Relaxed structures from a DFT study of an adlayer of MoCp on Si-terminated Mo3Si(110)

They can include metastable forms and reference structures, such as a clean host or a free molecule. Learned potentials proposed many of the starting structures, and made any amorphous part.

A slab (C5H5Mo49Si24), relaxed in rev-vdW-DF2 with the first 32 atoms held:
83
Lattice="11.9807 0 0 -3.9936 11.2955 0 0 0 27.5" pbc="T T F"
Si 5.99 0 6
Si 9.984 1.412 6
Si 1.997 2.824 6
Si 5.99 4.236 6
Si -1.997 5.648 6
Si 1.997 7.06 6
Si 5.99 8.472 6
Si -1.997 9.884 6
Mo 0.499 0.706 6.865
Mo 3.494 0.706 6.865
Mo -0.499 3.53 6.865
Mo 8.486 3.53 6.865
Mo 4.493 6.354 6.865
Mo 7.488 6.354 6.865
Mo 0.499 9.178 6.865
Mo 3.494 9.178 6.865
Mo 7.987 0.706 7.729
Mo 5.99 2.118 7.729
Mo 3.994 3.53 7.729
Mo 1.997 4.942 7.729
Mo 0 6.354 7.729
Mo -1.997 7.766 7.729
Mo 7.987 9.178 7.729
Mo 5.99 10.589 7.729
Mo 1.498 2.118 8.594
Mo 10.483 2.118 8.594
Mo 6.489 4.942 8.594
Mo 9.485 4.942 8.594
Mo 2.496 7.766 8.594
Mo 5.491 7.766 8.594
Mo -1.498 10.589 8.594
Mo 1.498 10.589 8.594
Si 3.987 1.388 9.438
Si 7.979 2.836 9.44
Si -0.001 4.234 9.447
Si 3.999 5.646 9.425
Si 7.967 7.046 9.438
Si -0.003 8.477 9.425
Si 3.978 9.862 9.439
Si -3.98 11.292 9.44
Mo 9.461 0.672 10.259
Mo 5.428 3.431 10.318
Mo 2.567 3.598 10.323
Mo -1.457 6.443 10.322
Mo -2.568 9.086 10.317
Mo 6.56 0.748 10.366
Mo 1.44 6.271 10.353
Mo 6.506 9.258 10.366
Mo 3.979 7.712 11.115
Mo 1.953 9.145 11.116
Mo 1.994 0.704 11.164
Mo 0.014 2.129 11.159
Mo 9.99 3.546 11.159
Mo 7.986 4.937 11.164
Mo 5.975 6.326 11.153
Mo -0.02 10.566 11.154
Mo 4.463 10.548 12.035
Mo 4.48 1.998 12.113
Mo 7.551 2.17 12.084
Mo 0.459 4.885 12.109
Mo 3.545 4.983 12.101
Mo 8.377 7.713 12.112
Mo -0.48 7.827 12.098
Mo 7.517 10.668 12.083
Si 9.945 1.357 12.69
Si 2.064 2.875 12.696
Si 5.946 4.146 12.693
Si -1.972 5.728 12.695
Si -2.067 9.812 12.692
Si 1.979 7.039 12.759
Si 5.895 8.5 12.772
Si 2.056 11.212 12.77
Mo 3.358 8.954 13.703
H 3.698 6.656 15.732
C 3.528 7.73 15.717
H 1.285 7.888 15.742
C 2.253 8.38 15.716
C 4.535 8.739 15.718
C 2.477 9.786 15.704
C 3.892 10.013 15.7
H 1.707 10.553 15.735
H 4.386 10.981 15.705
H 5.608 8.568 15.757

A slab (C5H5Mo49Si24), relaxed in rev-vdW-DF2 with the first 32 atoms held:
83
Lattice="11.9807 0 0 -3.9936 11.2955 0 0 0 27.5" pbc="T T F"
Si 5.99 0 6
Si 9.984 1.412 6
Si 1.997 2.824 6
Si 5.99 4.236 6
Si -1.997 5.648 6
Si 1.997 7.06 6
Si 5.99 8.472 6
Si -1.997 9.884 6
Mo 0.499 0.706 6.865
Mo 3.494 0.706 6.865
Mo -0.499 3.53 6.865
Mo 8.486 3.53 6.865
Mo 4.493 6.354 6.865
Mo 7.488 6.354 6.865
Mo 0.499 9.178 6.865
Mo 3.494 9.178 6.865
Mo 7.987 0.706 7.729
Mo 5.99 2.118 7.729
Mo 3.994 3.53 7.729
Mo 1.997 4.942 7.729
Mo 0 6.354 7.729
Mo -1.997 7.766 7.729
Mo 7.987 9.178 7.729
Mo 5.99 10.589 7.729
Mo 1.498 2.118 8.594
Mo 10.483 2.118 8.594
Mo 6.489 4.942 8.594
Mo 9.485 4.942 8.594
Mo 2.496 7.766 8.594
Mo 5.491 7.766 8.594
Mo -1.498 10.589 8.594
Mo 1.498 10.589 8.594
Si 3.987 1.388 9.439
Si 7.979 2.836 9.44
Si -0.001 4.234 9.447
Si 3.999 5.646 9.425
Si 7.967 7.045 9.438
Si -0.003 8.477 9.425
Si 3.978 9.862 9.438
Si -3.979 11.292 9.44
Mo 9.461 0.672 10.259
Mo 5.428 3.431 10.318
Mo 2.567 3.598 10.323
Mo -1.457 6.443 10.322
Mo -2.568 9.086 10.317
Mo 6.56 0.748 10.366
Mo 1.44 6.271 10.353
Mo 6.506 9.258 10.366
Mo 3.979 7.712 11.115
Mo 1.953 9.145 11.116
Mo 1.993 0.703 11.164
Mo 0.014 2.129 11.159
Mo 9.99 3.546 11.159
Mo 7.986 4.937 11.164
Mo 5.975 6.326 11.153
Mo -0.02 10.566 11.154
Mo 4.463 10.548 12.034
Mo 4.48 1.998 12.113
Mo 7.551 2.17 12.084
Mo 0.459 4.885 12.109
Mo 3.545 4.983 12.1
Mo 8.377 7.713 12.112
Mo -0.479 7.827 12.098
Mo 7.517 10.667 12.084
Si 9.946 1.358 12.69
Si 2.064 2.875 12.696
Si 5.946 4.146 12.693
Si -1.972 5.728 12.695
Si -2.067 9.812 12.692
Si 1.98 7.038 12.759
Si 5.894 8.499 12.771
Si 2.056 11.212 12.771
Mo 3.355 8.956 13.703
H 3.563 6.64 15.733
C 3.459 7.721 15.716
H 1.229 8.015 15.744
C 2.226 8.448 15.719
H 5.585 8.431 15.749
C 4.525 8.667 15.712
C 2.534 9.838 15.709
C 3.96 9.979 15.697
H 1.813 10.65 15.744
H 4.511 10.915 15.701

A slab (C5H5Mo49Si24), relaxed in rev-vdW-DF2 with the first 32 atoms held:
83
Lattice="11.9807 0 0 -3.9936 11.2955 0 0 0 27.5" pbc="T T F"
Si 5.99 0 6
Si 9.984 1.412 6
Si 1.997 2.824 6
Si 5.99 4.236 6
Si -1.997 5.648 6
Si 1.997 7.06 6
Si 5.99 8.472 6
Si -1.997 9.884 6
Mo 0.499 0.706 6.865
Mo 3.494 0.706 6.865
Mo -0.499 3.53 6.865
Mo 8.486 3.53 6.865
Mo 4.493 6.354 6.865
Mo 7.488 6.354 6.865
Mo 0.499 9.178 6.865
Mo 3.494 9.178 6.865
Mo 7.987 0.706 7.729
Mo 5.99 2.118 7.729
Mo 3.994 3.53 7.729
Mo 1.997 4.942 7.729
Mo 0 6.354 7.729
Mo -1.997 7.766 7.729
Mo 7.987 9.178 7.729
Mo 5.99 10.589 7.729
Mo 1.498 2.118 8.594
Mo 10.483 2.118 8.594
Mo 6.489 4.942 8.594
Mo 9.485 4.942 8.594
Mo 2.496 7.766 8.594
Mo 5.491 7.766 8.594
Mo -1.498 10.589 8.594
Mo 1.498 10.589 8.594
Si 3.987 1.388 9.438
Si 7.979 2.836 9.44
Si -0.001 4.235 9.447
Si 3.999 5.647 9.425
Si 7.967 7.046 9.439
Si -0.003 8.477 9.425
Si 3.978 9.862 9.439
Si -3.98 11.292 9.44
Mo 9.461 0.673 10.259
Mo 5.428 3.431 10.318
Mo 2.567 3.598 10.322
Mo -1.457 6.443 10.322
Mo -2.568 9.085 10.318
Mo 6.56 0.749 10.366
Mo 1.439 6.272 10.354
Mo 6.506 9.258 10.366
Mo 3.978 7.713 11.116
Mo 1.951 9.146 11.115
Mo 1.993 0.704 11.164
Mo 0.014 2.129 11.159
Mo 9.99 3.547 11.159
Mo 7.986 4.938 11.164
Mo 5.975 6.327 11.154
Mo -0.021 10.566 11.154
Mo 4.463 10.549 12.034
Mo 4.479 1.998 12.113
Mo 7.551 2.171 12.084
Mo 0.459 4.885 12.11
Mo 3.546 4.982 12.099
Mo 8.377 7.714 12.113
Mo -0.478 7.828 12.1
Mo 7.516 10.667 12.084
Si 9.945 1.358 12.69
Si 2.064 2.875 12.695
Si 5.946 4.146 12.692
Si -1.972 5.729 12.696
Si -2.068 9.812 12.692
Si 1.981 7.038 12.761
Si 5.892 8.501 12.771
Si 2.055 11.214 12.77
Mo 3.339 8.971 13.703
C 3.325 7.744 15.724
H 1.132 8.245 15.74
C 2.165 8.583 15.718
C 4.475 8.584 15.713
C 2.604 9.938 15.705
C 4.034 9.945 15.691
H 1.962 10.815 15.738
H 4.671 10.825 15.69
H 3.327 6.657 15.752
H 5.508 8.249 15.752

A slab (C10H10Mo50Si24), relaxed in rev-vdW-DF2 with the first 32 atoms held:
94
Lattice="11.9807 0 0 -3.9936 11.2955 0 0 0 27.5" pbc="T T F"
Si 5.99 0 6
Si 9.984 1.412 6
Si 1.997 2.824 6
Si 5.99 4.236 6
Si -1.997 5.648 6
Si 1.997 7.06 6
Si 5.99 8.472 6
Si -1.997 9.884 6
Mo 0.499 0.706 6.865
Mo 3.494 0.706 6.865
Mo -0.499 3.53 6.865
Mo 8.486 3.53 6.865
Mo 4.493 6.354 6.865
Mo 7.488 6.354 6.865
Mo 0.499 9.178 6.865
Mo 3.494 9.178 6.865
Mo 7.987 0.706 7.729
Mo 5.99 2.118 7.729
Mo 3.994 3.53 7.729
Mo 1.997 4.942 7.729
Mo 0 6.354 7.729
Mo -1.997 7.766 7.729
Mo 7.987 9.178 7.729
Mo 5.99 10.589 7.729
Mo 1.498 2.118 8.594
Mo 10.483 2.118 8.594
Mo 6.489 4.942 8.594
Mo 9.485 4.942 8.594
Mo 2.496 7.766 8.594
Mo 5.491 7.766 8.594
Mo -1.498 10.589 8.594
Mo 1.498 10.589 8.594
Si 0.01 0.007 9.441
Si 3.983 1.405 9.441
Si 7.989 2.843 9.446
Si 0.012 4.24 9.435
Si 4.009 5.647 9.428
Si 7.971 7.06 9.428
Si -0.011 8.467 9.435
Si 3.992 9.864 9.446
Mo 6.523 0.704 10.298
Mo 9.45 0.709 10.299
Mo 2.578 3.607 10.323
Mo -2.578 9.102 10.322
Mo 5.47 3.433 10.364
Mo 1.458 6.27 10.358
Mo -1.458 6.437 10.357
Mo 6.51 9.274 10.364
Mo 10.03 3.573 11.12
Mo 7.998 4.984 11.117
Mo 5.99 6.353 11.142
Mo 3.984 7.723 11.117
Mo 1.952 9.133 11.12
Mo 1.997 0.706 11.163
Mo 0.032 2.149 11.155
Mo -0.032 10.558 11.155
Mo 7.517 2.125 12.047
Mo 4.463 10.583 12.047
Mo 4.487 1.987 12.089
Mo 0.493 4.891 12.109
Mo 3.612 4.98 12.109
Mo 8.367 7.729 12.106
Mo -0.494 7.817 12.107
Mo 7.495 10.722 12.088
Si 2.09 2.887 12.702
Si -2.091 9.822 12.701
Si 9.937 1.49 12.759
Si 6.08 4.181 12.773
Si -1.991 5.679 12.764
Si 1.989 7.03 12.766
Si 5.903 8.527 12.774
Si 2.044 11.217 12.758
Mo 8.612 3.752 13.7
Mo 3.383 8.944 13.7
H 7.192 1.986 15.706
C 7.869 2.835 15.7
C 9.298 2.785 15.722
C 9.792 4.121 15.718
C 7.484 4.214 15.699
H -1.143 4.416 15.735
H 6.464 4.591 15.726
C 8.667 5.006 15.706
H 8.709 6.092 15.714
H 3.726 6.639 15.714
C 3.557 7.713 15.71
H 1.313 7.87 15.735
C 2.281 8.363 15.714
H 5.638 8.553 15.748
C 4.564 8.723 15.713
C 2.504 9.768 15.706
C 3.92 9.995 15.701
H 1.731 10.532 15.732
H 4.415 10.962 15.707
H 9.909 1.887 15.759

A slab (C10H10Mo50Si24), relaxed in rev-vdW-DF2 with the first 32 atoms held:
94
Lattice="11.9807 0 0 -3.9936 11.2955 0 0 0 27.5" pbc="T T F"
Si 5.99 0 6
Si 9.984 1.412 6
Si 1.997 2.824 6
Si 5.99 4.236 6
Si -1.997 5.648 6
Si 1.997 7.06 6
Si 5.99 8.472 6
Si -1.997 9.884 6
Mo 0.499 0.706 6.865
Mo 3.494 0.706 6.865
Mo -0.499 3.53 6.865
Mo 8.486 3.53 6.865
Mo 4.493 6.354 6.865
Mo 7.488 6.354 6.865
Mo 0.499 9.178 6.865
Mo 3.494 9.178 6.865
Mo 7.987 0.706 7.729
Mo 5.99 2.118 7.729
Mo 3.994 3.53 7.729
Mo 1.997 4.942 7.729
Mo 0 6.354 7.729
Mo -1.997 7.766 7.729
Mo 7.987 9.178 7.729
Mo 5.99 10.589 7.729
Mo 1.498 2.118 8.594
Mo 10.483 2.118 8.594
Mo 6.489 4.942 8.594
Mo 9.485 4.942 8.594
Mo 2.496 7.766 8.594
Mo 5.491 7.766 8.594
Mo -1.498 10.589 8.594
Mo 1.498 10.589 8.594
Si 0.002 0.019 9.446
Si 4.005 1.417 9.435
Si 8.003 2.823 9.428
Si -0.016 4.237 9.428
Si 3.982 5.643 9.435
Si 7.985 7.04 9.446
Si 0.01 8.479 9.441
Si 3.983 9.877 9.441
Mo 6.571 0.783 10.323
Mo 1.416 6.277 10.322
Mo -2.53 9.18 10.299
Mo 6.523 9.175 10.298
Mo 9.463 0.61 10.364
Mo 5.452 3.446 10.357
Mo 2.535 3.613 10.357
Mo -1.477 6.45 10.364
Mo 2.042 0.75 11.12
Mo 0.01 2.161 11.116
Mo 9.984 3.53 11.142
Mo 7.977 4.899 11.117
Mo 5.945 6.309 11.12
Mo 3.961 7.734 11.155
Mo 1.997 9.178 11.163
Mo 0.032 10.621 11.156
Mo 8.457 7.759 12.047
Mo 7.517 10.596 12.047
Mo 4.487 2.067 12.108
Mo 7.606 2.156 12.108
Mo 0.381 4.904 12.107
Mo 3.499 4.993 12.107
Mo -0.493 7.898 12.088
Mo 4.487 10.458 12.089
Si 6.084 0.063 12.702
Si 1.903 6.997 12.701
Si 10.072 1.357 12.773
Si 2.004 2.854 12.765
Si 5.983 4.206 12.765
Si 9.896 5.703 12.773
Si 6.038 8.393 12.758
Si -2.044 9.962 12.759
Mo 0.616 0.936 13.7
Mo 7.375 6.122 13.7
C 1.381 0.027 15.718
C 11.437 1.304 15.702
C 1.765 1.398 15.717
H 10.39 1.595 15.732
H 2.784 1.777 15.737
C 0.572 2.189 15.705
H 0.527 3.275 15.709
H 7.593 3.798 15.713
C 7.486 4.88 15.708
H 5.254 5.164 15.737
C 6.249 5.6 15.716
H 9.61 5.6 15.74
C 8.548 5.83 15.707
C 6.551 6.991 15.711
C 7.976 7.139 15.699
H 5.821 7.797 15.742
H 8.527 8.075 15.705
H 7.332 10.356 15.708
C 7.939 11.258 15.7
H -1.93 10.476 15.753

A slab (C10H10Mo50Si24), relaxed in rev-vdW-DF2 with the first 32 atoms held:
94
Lattice="11.9807 0 0 -3.9936 11.2955 0 0 0 27.5" pbc="T T F"
Si 5.99 0 6
Si 9.984 1.412 6
Si 1.997 2.824 6
Si 5.99 4.236 6
Si -1.997 5.648 6
Si 1.997 7.06 6
Si 5.99 8.472 6
Si -1.997 9.884 6
Mo 0.499 0.706 6.865
Mo 3.494 0.706 6.865
Mo -0.499 3.53 6.865
Mo 8.486 3.53 6.865
Mo 4.493 6.354 6.865
Mo 7.488 6.354 6.865
Mo 0.499 9.178 6.865
Mo 3.494 9.178 6.865
Mo 7.987 0.706 7.729
Mo 5.99 2.118 7.729
Mo 3.994 3.53 7.729
Mo 1.997 4.942 7.729
Mo 0 6.354 7.729
Mo -1.997 7.766 7.729
Mo 7.987 9.178 7.729
Mo 5.99 10.589 7.729
Mo 1.498 2.118 8.594
Mo 10.483 2.118 8.594
Mo 6.489 4.942 8.594
Mo 9.485 4.942 8.594
Mo 2.496 7.766 8.594
Mo 5.491 7.766 8.594
Mo -1.498 10.589 8.594
Mo 1.498 10.589 8.594
Si 3.977 1.388 9.44
Si 7.969 2.827 9.432
Si 4.003 5.631 9.431
Si 7.97 7.036 9.441
Si -0.018 8.475 9.431
Si -3.985 11.279 9.431
Si -0.005 4.228 9.452
Si 3.988 9.876 9.452
Mo 9.46 0.671 10.29
Mo 5.417 3.425 10.318
Mo 1.473 6.318 10.29
Mo -2.57 9.072 10.318
Mo 6.538 0.752 10.367
Mo 2.524 3.591 10.368
Mo -1.449 6.4 10.368
Mo 6.518 9.239 10.368
Mo -0.001 2.078 11.114
Mo 9.948 3.514 11.116
Mo 3.993 7.726 11.114
Mo 1.961 9.162 11.115
Mo 1.978 0.676 11.159
Mo 7.967 4.914 11.16
Mo 5.972 6.325 11.159
Mo -0.02 10.561 11.16
Mo 4.418 2.011 12.119
Mo 7.519 2.159 12.085
Mo 0.49 4.927 12.071
Mo 3.523 4.987 12.086
Mo 8.411 7.66 12.119
Mo -0.468 7.807 12.086
Mo 4.483 10.575 12.072
Mo 7.517 10.635 12.086
Si 5.92 4.135 12.699
Si -2.068 9.783 12.699
Si 9.973 1.398 12.754
Si 1.919 2.844 12.777
Si -1.949 5.579 12.777
Si 1.986 7.045 12.753
Si 5.912 8.492 12.778
Si 2.044 11.227 12.777
Mo -0.638 3.304 13.707
Mo 3.349 8.956 13.707
H 11.547 0.999 15.741
C -0.532 2.082 15.726
H 1.602 2.77 15.737
C 10.222 2.821 15.733
C 0.544 3.017 15.709
C -1.437 4.208 15.713
C -0.01 4.334 15.69
H 9.829 5.026 15.744
H 0.55 5.265 15.683
H 3.493 6.647 15.744
C 3.422 7.731 15.727
H 5.57 8.369 15.742
C 2.212 8.498 15.73
C 4.518 8.641 15.712
C 2.566 9.877 15.711
C 3.994 9.971 15.692
H 1.87 10.712 15.742
H 4.576 10.889 15.686
H 9.22 2.401 15.76
H 1.2 8.103 15.753

A slab (C10H10Mo50Si24), relaxed in rev-vdW-DF2 with the first 32 atoms held:
94
Lattice="11.9807 0 0 -3.9936 11.2955 0 0 0 27.5" pbc="T T F"
Si 5.99 0 6
Si 9.984 1.412 6
Si 1.997 2.824 6
Si 5.99 4.236 6
Si -1.997 5.648 6
Si 1.997 7.06 6
Si 5.99 8.472 6
Si -1.997 9.884 6
Mo 0.499 0.706 6.865
Mo 3.494 0.706 6.865
Mo -0.499 3.53 6.865
Mo 8.486 3.53 6.865
Mo 4.493 6.354 6.865
Mo 7.488 6.354 6.865
Mo 0.499 9.178 6.865
Mo 3.494 9.178 6.865
Mo 7.987 0.706 7.729
Mo 5.99 2.118 7.729
Mo 3.994 3.53 7.729
Mo 1.997 4.942 7.729
Mo 0 6.354 7.729
Mo -1.997 7.766 7.729
Mo 7.987 9.178 7.729
Mo 5.99 10.589 7.729
Mo 1.498 2.118 8.594
Mo 10.483 2.118 8.594
Mo 6.489 4.942 8.594
Mo 9.485 4.942 8.594
Mo 2.496 7.766 8.594
Mo 5.491 7.766 8.594
Mo -1.498 10.589 8.594
Mo 1.498 10.589 8.594
Si 3.977 1.388 9.441
Si 7.969 2.827 9.431
Si 4.002 5.631 9.431
Si 7.97 7.036 9.44
Si -0.019 8.475 9.432
Si -3.985 11.279 9.431
Si -0.005 4.229 9.452
Si 3.988 9.876 9.451
Mo 9.46 0.671 10.29
Mo 5.417 3.425 10.318
Mo 1.473 6.319 10.29
Mo -2.57 9.072 10.318
Mo 6.538 0.753 10.368
Mo 2.524 3.591 10.368
Mo -1.449 6.401 10.368
Mo 6.517 9.239 10.368
Mo -0.002 2.079 11.114
Mo 9.947 3.515 11.115
Mo 3.991 7.726 11.114
Mo 1.96 9.163 11.115
Mo 1.977 0.677 11.159
Mo 7.966 4.914 11.159
Mo 5.971 6.325 11.159
Mo -0.021 10.562 11.159
Mo 4.418 2.011 12.119
Mo 7.521 2.16 12.086
Mo 0.489 4.928 12.071
Mo 3.523 4.986 12.086
Mo 8.411 7.659 12.119
Mo -0.466 7.808 12.086
Mo 4.483 10.575 12.071
Mo 7.517 10.634 12.086
Si 5.92 4.135 12.699
Si -2.068 9.783 12.699
Si 9.974 1.397 12.753
Si 1.918 2.845 12.777
Si -1.95 5.58 12.778
Si 1.987 7.045 12.754
Si 5.911 8.492 12.777
Si 2.043 11.228 12.777
Mo -0.651 3.313 13.706
Mo 3.342 8.962 13.706
C -0.61 2.09 15.729
H 9.159 2.516 15.749
H 1.553 2.673 15.744
C 10.18 2.887 15.728
C 0.508 2.972 15.713
C -1.412 4.257 15.709
C 0.018 4.315 15.69
H 9.895 5.109 15.738
H 0.622 5.218 15.683
C 3.31 7.739 15.73
H 5.507 8.18 15.736
C 4.483 8.546 15.707
C 2.174 8.612 15.731
C 4.08 9.919 15.688
C 2.651 9.954 15.713
H 2.034 10.848 15.745
H 4.742 10.78 15.679
H 11.416 1.004 15.75
H 3.285 6.653 15.752
H 1.131 8.307 15.753

A slab (C15H15Mo51Si24), relaxed in rev-vdW-DF2 with the first 32 atoms held:
105
Lattice="11.9807 0 0 -3.9936 11.2955 0 0 0 27.5" pbc="T T F"
Si 5.99 0 6
Si 9.984 1.412 6
Si 1.997 2.824 6
Si 5.99 4.236 6
Si -1.997 5.648 6
Si 1.997 7.06 6
Si 5.99 8.472 6
Si -1.997 9.884 6
Mo 0.499 0.706 6.865
Mo 3.494 0.706 6.865
Mo -0.499 3.53 6.865
Mo 8.486 3.53 6.865
Mo 4.493 6.354 6.865
Mo 7.488 6.354 6.865
Mo 0.499 9.178 6.865
Mo 3.494 9.178 6.865
Mo 7.987 0.706 7.729
Mo 5.99 2.118 7.729
Mo 3.994 3.53 7.729
Mo 1.997 4.942 7.729
Mo 0 6.354 7.729
Mo -1.997 7.766 7.729
Mo 7.987 9.178 7.729
Mo 5.99 10.589 7.729
Mo 1.498 2.118 8.594
Mo 10.483 2.118 8.594
Mo 6.489 4.942 8.594
Mo 9.485 4.942 8.594
Mo 2.496 7.766 8.594
Mo 5.491 7.766 8.594
Mo -1.498 10.589 8.594
Mo 1.498 10.589 8.594
Si 3.999 1.409 9.423
Si 0.009 4.249 9.428
Si 4.001 5.636 9.434
Si 7.983 7.064 9.423
Si -0.013 8.475 9.435
Si 3.988 9.877 9.449
Si 0.008 0.02 9.451
Si 8.002 2.839 9.453
Mo 6.545 0.717 10.302
Mo 9.49 0.715 10.343
Mo 6.481 9.234 10.3
Mo 5.487 3.427 10.356
Mo 2.575 3.6 10.357
Mo 1.449 6.285 10.36
Mo -1.458 6.451 10.356
Mo -2.592 9.14 10.354
Mo 2.036 0.729 11.107
Mo 0.046 2.188 11.132
Mo 10.036 3.595 11.135
Mo 7.996 4.987 11.11
Mo 5.986 6.344 11.132
Mo 3.971 7.715 11.122
Mo 1.957 9.14 11.123
Mo -0.01 10.581 11.134
Mo 4.502 1.987 12.079
Mo 7.575 2.122 12.069
Mo 0.489 4.933 12.111
Mo 3.596 4.959 12.118
Mo 8.363 7.739 12.078
Mo -0.517 7.869 12.117
Mo 4.481 10.573 12.05
Mo 7.462 10.673 12.067
Si 10.077 1.541 12.843
Si 2.04 2.855 12.769
Si 6.073 4.163 12.75
Si -1.987 5.702 12.765
Si 1.982 7.038 12.772
Si 5.911 8.513 12.757
Si -2.097 9.938 12.754
Si 2.062 11.237 12.761
Mo 0.767 0.868 13.719
Mo 8.568 3.824 13.717
Mo 3.355 8.989 13.697
H 6.807 5.678 15.408
H 3.167 1.566 15.527
C 7.564 4.909 15.546
H -1.568 10.267 15.504
C 2.15 1.193 15.61
H 6.348 3.016 15.647
H 9.468 6.086 15.638
C -2.238 11.121 15.574
C 7.32 3.501 15.679
C 8.966 5.122 15.661
H 3.12 6.672 15.734
C 3.23 7.753 15.717
H 5.454 8.03 15.719
H 1.101 8.476 15.738
C 4.459 8.469 15.697
C 2.163 8.707 15.724
C 4.16 9.871 15.691
C 2.739 10.011 15.718
H 7.715 10.16 15.744
H 4.889 10.677 15.68
H 2.19 10.949 15.749
C -3.662 11.063 15.724
C 0.975 1.989 15.797
C 9.598 3.854 15.835
C -0.14 1.107 15.869
C 8.57 2.856 15.856
H 0.953 3.073 15.879
H 10.808 1.397 16.026
H 8.706 1.786 15.985
H 10.664 3.693 15.955

A slab (C15H15Mo51Si24), relaxed in rev-vdW-DF2 with the first 32 atoms held:
105
Lattice="11.9807 0 0 -3.9936 11.2955 0 0 0 27.5" pbc="T T F"
Si 5.99 0 6
Si 9.984 1.412 6
Si 1.997 2.824 6
Si 5.99 4.236 6
Si -1.997 5.648 6
Si 1.997 7.06 6
Si 5.99 8.472 6
Si -1.997 9.884 6
Mo 0.499 0.706 6.865
Mo 3.494 0.706 6.865
Mo -0.499 3.53 6.865
Mo 8.486 3.53 6.865
Mo 4.493 6.354 6.865
Mo 7.488 6.354 6.865
Mo 0.499 9.178 6.865
Mo 3.494 9.178 6.865
Mo 7.987 0.706 7.729
Mo 5.99 2.118 7.729
Mo 3.994 3.53 7.729
Mo 1.997 4.942 7.729
Mo 0 6.354 7.729
Mo -1.997 7.766 7.729
Mo 7.987 9.178 7.729
Mo 5.99 10.589 7.729
Mo 1.498 2.118 8.594
Mo 10.483 2.118 8.594
Mo 6.489 4.942 8.594
Mo 9.485 4.942 8.594
Mo 2.496 7.766 8.594
Mo 5.491 7.766 8.594
Mo -1.498 10.589 8.594
Mo 1.498 10.589 8.594
Si 11.975 0.002 9.423
Si 7.991 2.831 9.45
Si 0.013 4.234 9.435
Si 3.998 5.644 9.423
Si 7.979 7.071 9.434
Si -0.01 8.458 9.429
Si 3.986 1.393 9.45
Si 3.978 9.868 9.453
Mo 6.484 0.697 10.343
Mo 9.43 0.697 10.301
Mo 5.498 3.473 10.302
Mo 2.591 3.568 10.354
Mo 1.459 6.257 10.357
Mo -1.449 6.423 10.36
Mo -2.575 9.108 10.357
Mo 6.494 9.281 10.356
Mo 1.957 0.685 11.105
Mo 0.009 2.127 11.133
Mo 10.024 3.568 11.123
Mo 8.009 4.992 11.123
Mo 5.994 6.364 11.133
Mo 3.983 7.721 11.112
Mo 1.942 9.114 11.135
Mo -0.047 10.521 11.132
Mo 4.516 2.032 12.071
Mo 7.499 2.133 12.051
Mo 0.516 4.84 12.118
Mo 3.617 4.969 12.079
Mo 8.384 7.748 12.117
Mo -0.489 7.774 12.11
Mo 4.408 10.587 12.065
Mo 7.479 10.721 12.079
Si 9.92 1.472 12.761
Si 2.095 2.772 12.754
Si 6.069 4.194 12.757
Si -1.983 5.669 12.772
Si 1.989 7.008 12.769
Si 5.907 8.546 12.75
Si -2.039 9.851 12.767
Si 1.904 11.168 12.843
Mo 3.201 0.552 13.721
Mo 8.626 3.717 13.697
Mo 3.4 8.907 13.714
H 5.242 7.164 15.442
H 1.531 2.455 15.488
H -3.231 11.165 15.482
C 1.782 0.231 15.586
C 2.192 1.595 15.564
C 4.449 7.898 15.562
H 5.57 9.848 15.638
C 3.612 1.636 15.739
H 6.984 2.127 15.677
C 9.169 2.659 15.722
C 7.761 2.886 15.691
C 9.826 3.925 15.728
H -1.081 4.091 15.744
C 7.548 4.305 15.692
H 6.583 4.805 15.709
C 8.819 4.943 15.718
H 8.995 6.015 15.737
H 2.604 6.63 15.659
C 3.058 7.618 15.674
C 4.622 9.318 15.675
H 9.659 1.689 15.754
H 4.225 2.534 15.776
C 2.364 8.856 15.83
C 3.342 9.902 15.842
C -1.048 10.717 15.791
C 4.067 0.291 15.887
H 1.29 8.967 15.941
H -1.038 9.633 15.872
H 3.154 10.967 15.954
H 1.099 11.283 16.062
